Relaxed structures: amorphous SiO2/HfO2 with an oxide layer of 75% Gd and 25% Nd

Each slab has the added oxide between SiO2 below and HfO2 above. Learned potentials melted, quenched and relaxed it. DFT then relaxed only its middle, for up to 12 steps.

A slab (Gd6Hf24Nd2O108Si24), relaxed in r2SCAN:
164
Lattice="10.5 0 0 0 10.5 0 0 0 29" pbc="T T F"
O 7.79 6.24 5.093
O 4.939 6.402 5.144
O 10.41 6.859 5.083
O 6.233 4.165 5.318
O 9.533 4.225 5.423
O 2.525 7.428 5.468
O 0.733 9.463 5.454
O 2.498 0.951 5.633
Si 6.339 5.727 5.648
O 10.414 1.648 5.739
O 7.831 2.153 5.715
Si 9.263 5.832 5.675
Si 0.988 7.881 5.803
O 5.089 1.95 5.877
Si 1.001 0.464 6.081
Si 9.294 2.764 6.149
Si 6.422 2.822 6.185
Si 3.802 6.824 6.26
Si 3.625 1.691 6.544
O 2.949 3.075 7.031
O 4.55 7.909 7.225
O 3.467 5.588 7.293
O 6.349 5.993 7.255
O 9.305 6.053 7.3
O 0.857 7.606 7.406
O 1.061 4.887 7.642
O 0.977 0.293 7.687
O 7.126 8.416 7.729
O 3.947 0.714 7.778
O 9.174 3.035 7.772
O 6.599 3.22 7.772
Si 2.572 4.368 7.905
Si 0.24 6.236 8.035
Si 5.906 7.375 7.96
O 9.079 9.995 8.418
O 6.504 0.295 8.523
Si 7.905 3.385 8.749
Si 7.565 9.588 8.748
Si 4.999 0.816 9.02
Si 0.059 10.409 8.96
O 3.067 4.185 9.421
O 7.863 4.787 9.546
O 4.927 2.309 9.64
O 0.014 6.145 9.627
O 5.602 7.38 9.55
O 0.698 9.167 9.818
O 7.804 2.254 9.922
O 10.459 1.125 10.053
O 7.602 8.925 10.253
O 4.589 10.337 10.253
Si 4.294 3.632 10.385
O 5.5 4.729 10.552
Si 6.467 7.916 10.8
Si 7.14 4.934 11.026
Si 10.283 5.916 11.216
Si 0.605 8.837 11.399
Si 7.485 2.111 11.509
O 6.846 6.534 11.597
Si 10.281 1.088 11.677
O 6.431 0.918 11.817
O 3.614 3.306 11.783
O 8.897 5.266 11.772
O 10.285 7.48 11.753
Si 5.143 10.393 11.794
O 5.644 8.757 11.943
O 1.049 5.257 11.99
O 7.111 3.606 12.063
O 10.265 10.022 12.143
O 8.903 1.734 12.199
O 1.976 8.693 12.235
O 1.029 1.696 12.479
O 4.106 0.177 12.932
Gd 1.995 3.486 13.152
Gd 5.12 6.778 13.339
Nd 1.448 6.965 13.693
Nd 2.151 0.033 13.966
O 4.883 4.753 14.087
Gd 8.584 5.382 14.32
O 0.077 4.254 14.641
O 9.954 6.95 14.59
O 6.786 7.08 14.554
O 3.63 7.586 14.636
O 2.275 2.246 14.998
O 1.378 8.663 15.282
Si 5.383 4.433 15.582
O 6.982 4.145 15.803
O 3.537 10.352 15.936
O 4.297 3.447 16.334
Gd 0.31 3.042 16.383
Hf 3.134 8.411 16.416
O 5.183 5.832 16.517
Hf 6.637 7.56 16.467
O 8.315 6.316 16.585
O 7.076 9.428 16.614
Gd 10.465 7.415 16.677
O 1.078 1.007 16.799
Hf 3.239 1.61 16.758
O 2.43 6.486 17.18
O 4.912 8.227 17.536
O 2.062 3.656 17.729
O 9.093 3.712 17.805
O 1.66 8.91 17.833
Hf 7.5 4.896 17.867
Hf 3.715 4.981 17.883
O 9.338 8.978 17.854
O 8.99 1.047 17.96
O 5.569 1.311 17.993
Hf 7.212 0.134 18.196
O 5.66 4.202 18.298
Hf 0.302 10.418 18.289
O 2.868 1.235 18.678
O 7.126 6.811 18.74
O 10.297 6.657 18.884
O 3.978 6.327 19.385
Hf 9.092 2.552 19.531
Hf 5.695 2.654 19.52
Gd 1.924 7.478 19.485
Hf 5.268 7.853 19.511
Hf 8.968 7.909 19.513
Hf 1.91 2.7 19.586
O 0.317 1.374 19.669
O 7.331 1.471 19.834
O 7.133 9.197 19.771
O 3.742 3.669 19.895
O 7.448 3.973 19.915
O 3.774 8.982 20.038
O 0.136 9.116 20.043
O 0.235 3.851 20.052
O 2.004 2.709 21.635
O 5.502 2.708 21.635
O 9.003 2.708 21.636
O 2.001 7.958 21.636
O 5.504 7.959 21.638
O 9.003 7.959 21.638
O 2.007 5.234 21.828
O 5.503 5.233 21.831
O 9.004 5.232 21.834
O 2.004 10.484 21.831
O 5.506 10.483 21.831
O 9.003 10.482 21.835
Hf 0.255 4.12 22.119
Hf 3.754 4.119 22.12
Hf 7.253 4.12 22.12
Hf 0.254 9.369 22.122
Hf 3.754 9.371 22.12
Hf 7.253 9.369 22.125
Hf 2.005 1.456 23.218
Hf 5.505 1.454 23.218
Hf 9.004 1.455 23.22
Hf 2.006 6.704 23.218
Hf 5.503 6.704 23.221
Hf 9.005 6.704 23.221
O 0.255 0.307 23.645
O 3.755 0.307 23.645
O 7.253 0.307 23.649
O 0.255 2.746 23.589
O 3.754 2.748 23.591
O 7.25 2.747 23.59
O 0.257 5.554 23.644
O 3.755 5.557 23.647
O 7.252 5.558 23.645
O 0.254 7.994 23.593
O 3.75 7.998 23.59
O 7.253 7.997 23.596

A slab (Gd6Hf24Nd2O108Si24), relaxed in r2SCAN:
164
Lattice="10.5 0 0 0 10.5 0 0 0 29" pbc="T T F"
O 8.519 3.264 5.137
O 7.074 5.351 5.066
O 4.987 6.878 5.226
O 9.658 9.838 5.258
O 0.181 1.954 5.406
O 0.359 4.674 5.418
O 10.15 7.222 5.429
O 5.812 2.971 5.505
O 3.707 4.437 5.541
O 2.232 6.563 5.496
O 7.643 7.976 5.507
Si 7.146 3.866 5.735
Si 6.57 6.749 5.717
Si 9.993 3.36 5.829
Si 3.713 6.039 5.889
Si 9.18 8.419 5.934
Si 0.732 6.16 5.998
Si 0.029 0.477 6.057
O 3.584 1.677 6.149
Si 4.358 3.107 6.238
O 1.559 10.446 6.266
Si 2.772 0.63 7.108
O 6.54 6.491 7.305
O 9.819 3.483 7.44
O 7.267 3.893 7.359
O 9.779 0.637 7.502
O 3.912 6.239 7.493
O 0.684 6.24 7.628
O 9.44 8.628 7.553
O 3.672 9.899 7.709
O 4.418 3.445 7.808
O 2.139 1.494 8.336
Si 8.556 4.02 8.314
Si 5.299 6.483 8.317
O 8.817 5.601 8.637
Si 9.726 9.904 8.578
Si 10.419 5.873 9.024
O 5.061 7.983 9.021
Si 4.401 9.479 9.1
O 0.7 9.853 9.22
Si 4.52 3.904 9.342
O 5.45 5.28 9.409
O 8.216 2.934 9.455
O 5.523 0.083 9.58
O 8.73 0.106 9.69
Si 1.868 0.41 9.668
O 0.361 7.165 9.87
O 0.171 4.518 9.983
O 3.147 4.293 10.102
O 3.116 9.772 10.073
O 5.287 2.755 10.202
Si 8.543 1.601 10.351
Si 5.595 1.205 10.776
O 1.746 1.154 11.029
O 7.173 1.481 11.246
O 9.822 2.156 11.173
Si 10.481 3.637 11.385
Si 0.763 7.213 11.448
Si 2.678 4.638 11.642
O 1.957 6.105 11.687
O 4.718 0.963 12.054
O 1.449 3.628 12.109
O 9.767 6.897 12.072
O 1.229 8.597 12.088
O 9.429 4.356 12.401
Nd 6.292 3.884 12.456
Gd 2.78 10.351 12.537
O 3.894 4.383 12.676
Si 9.094 5.822 13.13
O 7.486 5.681 13.302
O 8.5 9.35 13.856
O 1.255 0.176 14.093
Gd 0.037 8.853 14.067
O 3.328 8.886 14.211
O 6.297 3.195 14.446
O 9.92 6.298 14.432
O 5.958 9.083 14.524
Nd 2.732 3.304 14.841
O 4.792 6.723 14.982
Si 4.606 8.293 15.009
O 3.749 1.291 15.119
Si 7.485 9.254 15.069
Gd 6.1 5.176 15.688
Gd 2.413 10.204 15.911
Gd 5.761 1.642 15.952
O 7.477 0.05 16.082
O 1.02 3.795 16.127
O 7.911 8.119 16.208
O 4.417 3.753 16.282
O 0.555 8.819 16.302
O 4.282 8.881 16.533
O 8.044 4.93 16.578
Gd 9.706 6.529 16.573
O 2.639 2.268 17.896
O 9.493 2.621 18.032
O 6.269 2.72 17.953
O 5.786 5.272 18.032
Hf 7.802 9.461 17.95
O 5.943 0.127 18.081
Hf 0.901 3.628 18.065
O 1.087 6.958 18.054
O 9.607 10.404 18.133
Hf 4.259 3.78 18.342
Hf 8.006 3.962 18.34
O 2.576 4.863 18.264
O 9.817 5.071 18.296
O 2.506 9.954 18.255
O 9.157 7.918 18.549
Hf 0.599 8.962 18.488
Hf 4.543 9.171 18.515
O 6.373 8.144 18.746
O 4.037 7.495 19.436
Hf 2.537 1.13 19.612
Hf 9.581 1.301 19.636
Hf 2.363 6.356 19.625
Hf 5.868 6.394 19.64
Hf 6.18 1.399 19.69
O 0.875 2.337 19.729
O 4.348 2.333 19.776
Hf 9.848 6.45 19.768
O 7.791 5.436 19.943
O 7.856 2.522 19.964
O 7.778 10.412 19.977
O 4.325 5.072 20.139
O 4.314 10.342 20.143
O 0.766 10.388 20.108
O 0.843 5.076 20.21
O 0.853 7.773 20.228
O 2.554 1.039 21.77
O 6.059 1.036 21.77
O 9.556 1.039 21.773
O 2.553 6.29 21.772
O 6.058 6.286 21.767
O 9.559 6.287 21.767
O 2.557 3.76 21.966
O 6.057 3.759 21.96
O 9.558 3.759 21.969
O 2.556 9.011 21.969
O 6.058 9.008 21.963
O 9.556 9.01 21.964
Hf 7.808 4.873 22.25
Hf 0.808 4.875 22.255
Hf 4.307 4.874 22.251
Hf 0.805 10.126 22.256
Hf 4.308 10.123 22.252
Hf 7.807 10.125 22.254
Hf 2.557 2.287 23.355
Hf 6.057 2.288 23.353
Hf 9.556 2.288 23.359
Hf 2.556 7.538 23.357
Hf 6.058 7.536 23.353
Hf 9.556 7.537 23.353
O 0.807 0.993 23.73
O 4.306 0.991 23.724
O 7.807 0.993 23.729
O 0.805 6.242 23.73
O 4.309 6.24 23.725
O 7.808 6.242 23.723
O 0.807 3.436 23.783
O 4.308 3.433 23.778
O 7.803 3.436 23.78
O 0.804 8.685 23.781
O 4.308 8.682 23.779
O 7.806 8.684 23.78

A slab (Gd6Hf24Nd2O108Si24), relaxed in r2SCAN:
164
Lattice="10.5 0 0 0 10.5 0 0 0 29" pbc="T T F"
O 1.726 0.815 5.19
O 8.563 4.352 5.243
O 8.873 7.211 5.323
O 9.904 9.843 5.311
O 4.494 1.259 5.388
O 7.326 1.817 5.514
O 9.898 2.016 5.548
O 2.766 3.223 5.571
O 5.592 3.574 5.795
Si 0.227 0.651 5.852
Si 2.967 1.622 5.882
Si 8.563 2.838 5.929
Si 8.208 5.837 5.899
O 6.58 5.995 5.852
Si 5.797 2.002 6.056
O 1.761 5.754 6.075
Si 9.53 8.482 6.138
Si 2.728 4.519 6.524
Si 5.654 4.928 6.66
O 0.451 7.987 6.692
O 4.114 5.325 6.786
Si 1.43 6.865 7.227
O 8.553 8.902 7.352
O 0.432 0.506 7.468
O 2.876 1.287 7.476
O 8.455 3.114 7.543
O 8.64 5.703 7.47
O 5.712 1.647 7.627
O 2.188 3.916 7.94
O 2.737 7.598 7.857
O 6.353 4.644 8.107
Si 7.969 4.474 8.317
Si 1.719 0.686 8.451
O 0.811 6.047 8.479
Si 8.082 9.222 8.849
O 6.681 10.021 8.77
O 2.369 9.814 8.985
Si 6.01 0.95 9.075
Si 1.493 4.741 9.145
Si 3.044 8.355 9.295
O 4.676 8.01 9.416
O 1.461 1.652 9.683
O 7.45 7.921 9.651
O 9.204 9.95 9.706
O 4.602 0.702 9.823
O 0.3 3.956 9.879
O 8.226 4.728 9.869
O 6.87 1.938 10.051
Gd 4.623 4.415 10.137
O 2.608 5.197 10.194
Si 5.969 7.819 10.422
O 2.297 7.825 10.597
Si 0.549 2.533 10.688
O 9.651 1.754 10.805
O 6.105 6.134 10.782
Si 9.262 0.22 11.147
O 3.743 2.822 11.105
Si 7.389 5.135 11.219
Si 4.207 1.293 11.296
O 6.486 3.817 11.548
Gd 0.956 6.544 11.605
Si 6.963 1.992 11.809
O 5.72 8.592 11.766
O 7.85 0.455 11.905
O 3.142 0.349 12.013
O 10.282 9.834 12.004
O 1.137 2.855 12.091
O 5.519 1.356 12.239
O 8.437 5.754 12.279
O 1.837 5.376 13.107
O 7.529 2.481 13.298
O 0.121 7.582 13.355
Si 0.255 9.201 13.465
Si 2.839 0.116 13.605
Hf 2.292 3.439 13.611
O 1.863 9.346 13.607
O 7.676 7.878 13.803
Si 8.068 6.332 13.867
O 4.245 3.611 14.042
Nd 5.293 8.094 13.969
O 2.123 1.435 14.188
O 6.719 5.463 14.264
O 4.165 10.248 14.443
Nd 7.747 0.088 14.473
Hf 6.107 3.422 14.542
O 10.019 10.072 14.585
O 3.517 6.995 14.861
O 9.187 5.869 14.976
O 1.132 3.755 15.11
Gd 1.001 6.021 15.081
O 6.035 1.558 15.377
O 6.274 9.273 15.713
Gd 0.562 1.426 16.001
O 8.718 1.416 16.09
Hf 4.5 0.651 16.41
O 6.655 3.748 16.428
O 2.458 0.418 16.685
Hf 3.486 7.035 16.797
Gd 7.942 5.473 16.899
O 1.502 7.855 16.863
O 2.309 5.382 17.018
O 3.961 2.462 17.188
O 4.107 9.159 17.26
Hf 7.487 2.075 17.403
O 5.341 6.716 17.441
O 7.696 7.62 17.611
O 0.198 10.28 17.64
O 0.901 2.857 17.743
Hf 6.145 8.858 17.704
O 6.115 0.446 17.814
Hf 2.014 9.427 17.933
O 8.669 3.648 17.993
Hf 2.722 3.699 18.061
O 9.448 6.057 18.582
O 3.176 7.444 18.881
Gd 1 6.666 19.029
O 8.644 1.424 19.064
Hf 10.165 3.124 19.295
O 3.856 4.718 19.273
Hf 4.839 6.374 19.465
Hf 9.892 10.393 19.46
Hf 8.065 7.087 19.561
O 6.148 8.198 19.696
O 1.063 8.876 19.722
O 1.078 4.608 19.754
O 6.651 5.475 19.775
O 0.714 1.479 19.917
O 8.786 8.827 19.858
O 4.957 3.29 21.494
O 10.208 3.29 21.488
O 4.955 6.792 21.494
O 10.206 6.791 21.489
O 4.954 10.291 21.495
O 10.205 10.29 21.489
O 2.236 3.291 21.687
O 7.485 3.292 21.691
O 2.234 6.79 21.688
O 7.483 6.794 21.692
O 2.233 10.291 21.688
O 7.482 10.292 21.691
Hf 1.122 1.541 21.972
Hf 6.372 1.542 21.98
Hf 1.123 5.039 21.973
Hf 6.373 5.042 21.978
Hf 1.121 8.54 21.973
Hf 6.37 8.542 21.981
Hf 3.708 3.29 23.078
Hf 8.96 3.291 23.076
Hf 3.706 6.79 23.078
Hf 8.959 6.791 23.075
Hf 3.705 10.29 23.079
Hf 8.958 10.291 23.076
O 10.254 1.542 23.443
O 5.003 5.04 23.448
O 10.254 5.039 23.443
O 10.254 8.541 23.446
O 2.561 1.542 23.501
O 5.002 1.54 23.451
O 7.813 1.542 23.504
O 2.562 5.041 23.502
O 7.815 5.043 23.503
O 2.561 8.541 23.5
O 5.002 8.541 23.453
O 7.814 8.543 23.505

A slab (Gd6Hf24Nd2O108Si24), relaxed in r2SCAN:
164
Lattice="10.5 0 0 0 10.5 0 0 0 29" pbc="T T F"
O 9.453 1.031 5.097
O 2.692 1.472 5.11
O 0.976 9.902 5.089
O 3.265 4.152 5.332
O 9.105 8.671 5.296
O 3.424 9.337 5.283
O 4.354 6.725 5.356
O 8.498 3.562 5.479
Si 9.963 10.041 5.609
O 0.69 3.065 5.728
Si 2.359 10.477 5.705
O 5.934 4.643 5.767
O 8.193 6.123 5.823
Si 9.647 2.476 5.892
Si 2.338 2.895 5.86
Si 4.397 5.188 5.97
Si 4.208 8.184 6.103
Si 7.524 4.675 6.207
Si 8.807 7.499 6.429
O 5.645 8.907 6.381
O 9.979 10.101 7.231
O 2.252 0.192 7.337
O 10.143 7.243 7.292
O 2.799 2.696 7.417
O 9.347 2.107 7.455
O 3.961 5.355 7.539
O 3.351 7.867 7.456
O 7.769 8.031 7.536
O 7.481 0.161 7.583
Si 6.704 9.219 7.566
O 7.533 4.379 7.794
Si 9.003 0.622 8.013
Si 2.952 1.328 8.281
Si 3.072 6.487 8.291
O 1.5 6.109 8.424
O 4.458 0.77 8.545
Si 0.008 6.621 8.763
O 6.023 9.368 9.065
O 9.319 5.597 9.235
Si 8.038 4.57 9.317
O 9.142 0.63 9.632
O 2.089 1.556 9.625
Si 5.513 0.329 9.684
O 6.682 1.487 9.683
O 3.812 6.74 9.69
O 8.582 3.24 10.094
O 0.316 7.532 10.097
O 6.72 4.95 10.216
Si 8.099 1.702 10.383
O 4.858 0.421 11.114
Si 1.748 1.59 11.204
Si 4.155 7.184 11.194
O 0.281 2.078 11.621
Si 1.036 7.298 11.557
Si 6.089 4.872 11.725
O 2.64 7.677 11.71
O 1.712 0.059 11.797
O 4.833 5.862 11.841
O 5.035 8.358 11.771
O 8.201 1.363 11.933
O 2.978 2.378 11.929
O 1.03 5.711 12.003
O 5.405 3.484 12.325
Gd 9.983 10.471 12.356
O 7.387 5.242 12.642
O 0.281 8.273 12.579
Nd 3.716 9.9 12.677
Si 3.938 3.122 12.979
Gd 9.243 3.197 13.101
O 3.209 4.541 13.371
Si 1.608 5.016 13.395
O 0.652 3.863 13.86
O 9.537 1.346 14.208
Si 7.667 5.532 14.282
O 3.948 2.281 14.374
O 9.241 9.386 14.401
O 1.842 6.18 14.492
O 8.847 6.652 14.47
O 2.764 9.07 14.694
O 8.084 4.079 14.771
Gd 0.549 7.913 14.835
O 6.352 6.296 14.92
Si 9.071 0.268 15.302
Nd 4.039 6.018 15.435
Gd 7.788 8.121 15.748
O 7.583 0.053 15.903
O 4.701 0.403 16.188
Hf 3.656 2.06 16.38
O 10.151 0.224 16.499
Hf 3.212 9.294 16.556
O 2.264 0.638 16.672
O 4.483 4.095 16.694
O 2.023 7.635 16.713
O 4.863 7.84 16.692
O 9.773 7.936 16.733
Gd 6.254 0.495 17.718
Hf 0.672 0.79 18.012
O 7.079 2.551 17.964
O 2.02 2.686 18.091
O 9.654 5.635 18.117
Hf 0.481 7.37 18.136
O 7.244 8.941 18.101
O 10.018 2.45 18.151
O 6.612 5.888 18.226
Hf 5.784 3.963 18.333
O 1.748 5.66 18.297
O 4.556 2.026 18.385
O 1.499 9.322 18.403
Hf 5.699 7.709 18.55
O 4.42 9.565 18.621
Hf 0.375 4.135 18.669
O 9.673 0.144 19.364
Gd 8.432 2.236 19.698
Hf 3.118 2.471 19.731
O 4.234 4.262 19.658
Hf 8.305 5.796 19.712
O 4.149 7.324 19.728
O 9.496 7.61 19.673
Hf 2.878 9.18 19.823
Hf 8.346 9.265 19.839
Hf 2.927 5.78 19.884
O 2.161 0.648 20.13
O 7.035 0.4 20.191
O 6.949 4.14 20.172
O 9.564 4.215 20.153
O 1.743 3.998 20.314
O 1.699 7.498 20.276
O 6.958 7.537 20.291
O 2.929 2.296 21.917
O 8.18 2.295 21.919
O 2.929 5.79 21.915
O 8.178 5.792 21.92
O 2.927 9.295 21.912
O 8.176 9.293 21.918
O 0.401 2.298 22.113
O 5.651 2.291 22.107
O 0.399 5.794 22.111
O 5.65 5.788 22.112
O 0.399 9.295 22.113
O 5.649 9.289 22.109
Hf 1.515 0.546 22.399
Hf 6.766 0.541 22.399
Hf 1.518 4.046 22.401
Hf 6.768 4.04 22.4
Hf 1.513 7.544 22.396
Hf 6.764 7.54 22.4
Hf 4.183 2.289 23.5
Hf 9.431 2.295 23.504
Hf 4.18 5.787 23.501
Hf 9.431 5.792 23.504
Hf 4.178 9.289 23.498
Hf 9.428 9.293 23.503
O 0.076 0.545 23.924
O 2.885 0.541 23.872
O 5.327 0.54 23.922
O 8.134 0.543 23.875
O 0.08 4.046 23.93
O 2.888 4.044 23.876
O 5.33 4.036 23.925
O 8.137 4.043 23.877
O 0.076 7.542 23.925
O 2.883 7.545 23.868
O 5.324 7.538 23.924
O 8.133 7.546 23.875

A slab (Gd6Hf24Nd2O108Si24), relaxed in r2SCAN:
164
Lattice="10.5 0 0 0 10.5 0 0 0 29" pbc="T T F"
O 9.097 1.572 5.027
O 8.231 4.339 5.116
O 7.171 6.848 5.118
O 8.261 9.441 5.173
O 0.413 10.182 5.417
Si 9.341 0.075 5.678
Si 8.939 3.014 5.819
O 5.529 4.785 5.788
Si 7.1 5.345 5.798
Si 7.196 8.347 5.805
O 5.653 8.899 5.823
O 3.192 10.084 5.768
O 5.599 0.946 6.002
O 2.897 3.779 6.241
O 10.487 3.394 6.33
Si 4.717 10.113 6.388
Si 1.708 10.411 6.4
O 1.726 1.472 6.839
O 7.702 2.66 6.843
Si 4.393 4.19 6.846
Si 1.526 3.075 6.904
Si 6.295 1.896 7.14
O 9.164 0.213 7.296
O 7.702 8.119 7.335
O 7.541 5.536 7.357
O 5.116 2.912 7.542
O 1.435 9.415 7.657
O 4.487 10.1 7.997
O 4.138 5.215 8.079
O 6.744 0.899 8.331
Si 7.386 6.855 8.301
O 1.603 3.578 8.437
O 3.155 7.652 8.518
Si 8.28 0.438 8.617
Si 1.596 8.185 8.735
O 0.618 6.918 8.765
O 5.848 6.997 8.8
Si 4.276 6.568 8.953
O 8.897 1.761 9.413
O 8.525 9.731 9.637
Si 4.8 10.23 9.586
O 8.117 7.213 9.736
Si 1.665 2.761 9.891
O 4.872 1.292 9.982
O 6.056 9.288 10.005
O 1.65 1.136 10.07
O 1.245 8.976 10.139
Gd 10.187 5.762 10.371
Si 7.526 8.714 10.365
O 3.094 3.255 10.476
O 0.218 3.359 10.453
O 4.099 6.37 10.528
O 3.587 9.747 10.53
Si 9.244 2.596 10.762
Si 4.474 2.514 10.939
O 5.718 3.502 10.854
O 8.31 3.998 10.904
Si 2.039 10.195 10.857
O 6.413 5.805 11.688
Si 6.857 4.23 11.761
O 7.649 8.638 11.95
Si 4.866 6.328 11.952
O 9.343 1.741 12.091
O 0.663 5.904 12.11
O 4.238 1.954 12.46
O 1.879 10.235 12.456
O 5.125 7.861 12.555
O 3.929 5.552 12.94
O 1.734 2.847 12.954
O 6.938 3.69 13.238
Si 6.561 8.449 13.174
Si 3.147 2.335 13.601
Gd 1.959 5.138 13.633
O 5.985 9.844 13.781
Gd 0.144 1.424 13.887
Gd 3.586 9.476 13.906
O 7.277 7.5 14.227
O 2.895 1.022 14.59
O 3.507 3.514 14.65
O 2.711 7.88 15.006
Gd 6.97 3.771 15.363
O 8.409 1.992 15.536
O 0.508 3.07 15.639
O 8.802 5.18 15.629
O 10.401 0.199 15.694
O 1.244 5.925 15.735
Nd 6.846 0.16 15.807
O 6.207 5.738 16.145
Hf 7.788 6.971 16.096
Si 2.43 6.951 16.295
O 8.209 8.956 16.358
O 4.963 9.353 16.433
O 5.397 2.242 16.456
Nd 2.742 2.425 16.542
O 3.658 6.056 16.838
Hf 9.898 1.867 16.91
Hf 10.329 5.042 16.908
Gd 10.198 9.204 17.346
O 9.456 6.846 17.481
O 1.767 7.787 17.585
O 1.176 0.871 17.806
O 1.549 4.074 17.809
O 9.375 3.564 18.045
O 6.728 4.014 18.009
Hf 5.33 5.734 17.959
O 6.76 7.39 17.976
O 8.896 0.66 18.085
O 6.246 0.381 18.266
Hf 5.259 8.999 18.312
Hf 5.519 2.388 18.406
O 3.595 1.83 18.741
O 4.328 4.164 18.839
O 4.382 7.223 19.039
O 3.58 9.585 19.168
O 9.04 9.031 19.399
Hf 2.18 0.539 19.472
Hf 2.434 3.988 19.525
Hf 2.502 7.685 19.511
Hf 7.791 0.163 19.6
Hf 8.037 4.138 19.562
Hf 8.115 7.291 19.565
O 9.21 5.679 19.82
O 6.948 2.225 19.985
O 6.646 5.684 19.985
O 1.744 5.823 19.996
O 1.258 9.239 20.029
O 1.387 2.321 20.132
O 6.562 9.099 20.063
O 2.595 0.484 21.677
O 7.847 0.492 21.683
O 2.597 3.988 21.678
O 7.847 3.982 21.683
O 2.597 7.486 21.682
O 7.846 7.486 21.682
O 0.068 0.486 21.872
O 5.319 0.488 21.872
O 0.069 3.988 21.874
O 5.319 3.986 21.876
O 0.068 7.487 21.876
O 5.32 7.486 21.877
Hf 1.184 2.237 22.159
Hf 6.437 2.237 22.169
Hf 1.185 5.738 22.164
Hf 6.434 5.735 22.166
Hf 1.184 9.237 22.162
Hf 6.434 9.238 22.164
Hf 3.848 0.485 23.262
Hf 9.1 0.486 23.267
Hf 3.847 3.984 23.265
Hf 9.1 3.985 23.267
Hf 3.849 7.485 23.266
Hf 9.099 7.486 23.266
O 2.553 2.237 23.632
O 7.804 2.24 23.646
O 2.553 5.737 23.639
O 7.804 5.738 23.639
O 2.554 9.241 23.637
O 7.804 9.24 23.637
O 4.995 2.234 23.691
O 10.248 2.235 23.687
O 4.995 5.735 23.69
O 10.246 5.736 23.69
O 4.995 9.236 23.688
O 10.246 9.237 23.69

A slab (Gd6Hf24Nd2O108Si24), relaxed in r2SCAN:
164
Lattice="10.5 0 0 0 10.5 0 0 0 30" pbc="T T F"
O 8.393 4.509 5.465
O 8.244 7.063 5.455
O 7.973 9.884 5.539
O 0.347 5.81 5.676
O 7.394 2.097 5.807
O 5.726 4.216 5.94
O 3.001 4.612 5.969
Si 9.213 5.822 5.991
O 9.852 1.128 6.143
Si 7.237 3.66 6.244
Si 8.248 0.815 6.316
Si 8.273 8.459 6.296
O 0.649 3.451 6.386
Si 1.443 4.853 6.479
O 4.195 2.248 6.576
Si 4.308 3.884 6.663
O 9.821 8.393 6.733
Si 0.405 1.994 7.023
O 1.873 1.411 7.274
O 1.326 9.439 7.543
O 9.158 5.789 7.618
Si 3.43 1.327 7.664
O 7.431 8.527 7.712
O 3.8 10.243 7.768
O 7.784 0.582 7.869
O 7.485 3.846 7.856
O 1.698 5.361 8.01
Si 0.031 8.687 8.136
O 4.382 4.26 8.267
O 3.086 7.684 8.33
O 10.147 2.132 8.419
Si 2.68 9.255 8.391
Si 8.338 4.94 8.714
Si 7.905 9.722 8.75
Si 1.965 6.646 8.949
O 0.535 7.417 9.006
O 3.798 1.893 9.136
O 9.495 9.501 9.08
Si 4.673 3.18 9.524
O 9.367 4.178 9.73
O 7.497 5.916 9.668
O 6.119 2.444 9.876
Si 9.811 2.643 9.897
O 2.359 9.738 9.897
O 6.987 10.165 10.007
O 8.588 1.764 10.539
O 2.325 6.224 10.454
Si 7.023 1.268 10.564
O 4.101 3.885 10.836
O 0.519 2.51 10.958
Si 2.68 9.698 11.475
Gd 7.811 6.93 11.566
O 3.46 8.242 11.734
Si 2.689 6.811 11.932
O 3.572 0.338 12.097
O 6.76 1.034 12.119
O 9.467 8.177 12.147
O 1.254 9.636 12.273
Si 3.648 4.081 12.366
Si 0.685 2.886 12.54
O 3.597 5.686 12.637
O 2.188 3.464 12.721
O 10.009 4.021 12.794
O 1.327 7.09 12.772
Si 0.351 8.399 12.865
O 6.425 7.872 12.965
O 4.808 3.416 13.275
O 7.991 5.686 13.337
Nd 5.287 9.842 13.258
O 0.28 1.677 13.539
Gd 8.369 1.57 13.579
Si 9.129 4.731 13.989
O 0.194 8.934 14.425
O 6.131 1.369 14.523
O 3.537 9.1 14.54
Si 4.936 2.472 14.581
Gd 1.974 0.117 14.793
O 8.439 3.462 14.804
O 3.552 1.72 14.909
Hf 6.671 7.175 14.853
O 10.092 5.513 15.006
O 8.527 10.426 14.952
O 4.899 6.638 15.437
O 5.97 8.975 15.527
Si 9.516 9.283 15.564
O 8.642 7.92 15.753
O 5.24 3.417 15.884
O 7.484 5.731 16.012
Hf 4.073 8.222 16.335
Gd 6.581 0.342 16.63
O 1.369 1.455 16.572
Hf 7.028 3.922 16.719
Hf 9.411 6.176 16.732
O 2.547 9.603 16.823
O 7.838 2.121 16.904
O 10.275 9.815 16.863
Gd 10.035 2.635 16.956
Nd 3.163 2.706 17.11
O 0.922 4.47 17.283
O 8.872 4.468 17.678
O 4.846 1.071 17.775
O 0.313 7.194 17.843
O 3.1 7.061 17.911
O 5.263 8.412 18.087
Hf 1.364 10.485 18.167
O 7.537 10.098 18.43
O 6.346 4.353 18.501
O 8.234 7.112 18.5
Hf 1.675 5.781 18.579
O 10.21 1.355 18.749
O 3.22 4.403 18.702
O 2.534 1.505 19.032
Hf 6.872 8.41 19.347
Hf 9.807 7.749 19.547
O 2.942 9.582 19.534
Hf 4.271 0.7 19.621
Hf 8.604 0.77 19.737
Hf 4.821 4.412 19.73
Hf 3.851 7.849 19.718
O 0.337 9.547 19.794
O 7.929 2.503 19.897
Gd 8.328 4.658 19.869
O 10.464 5.839 20.006
O 5.429 6.355 20.086
O 5.176 2.47 20.164
O 2.341 6.639 20.412
O 5.475 9.48 20.417
O 8.379 9.212 20.535
O 7.766 6.714 21.18
O 9.529 3.772 21.635
O 10.097 7.814 21.559
O 4.326 4.239 21.716
O 6.957 0.858 21.826
O 6.854 4.304 21.835
O 4.394 7.709 21.841
Hf 0.251 9.769 21.791
O 4.344 0.86 21.876
O 9.664 0.962 21.854
Hf 0.903 6.328 22.042
O 1.572 4.332 22.059
Hf 5.834 2.586 22.212
Hf 5.94 6.119 22.242
Hf 0.502 2.53 22.319
O 1.644 0.673 22.384
O 1.666 8.277 22.589
Hf 5.741 9.799 22.555
Hf 8.515 7.541 22.914
O 6.539 8.067 23.044
Hf 8.426 4.232 23.237
O 9.819 5.965 23.25
Hf 8.294 0.919 23.39
Hf 3.12 4.335 23.362
O 9.254 9.44 23.352
Hf 3.219 1.055 23.523
Hf 3.36 7.681 23.499
O 7.188 2.671 23.72
O 7.389 5.907 23.739
O 4.467 2.656 23.752
O 4.545 5.947 23.761
O 2.09 6.09 23.803
O 9.663 2.589 23.872
O 1.989 2.665 23.924
O 3.921 9.636 23.947
O 6.678 10.476 24.13
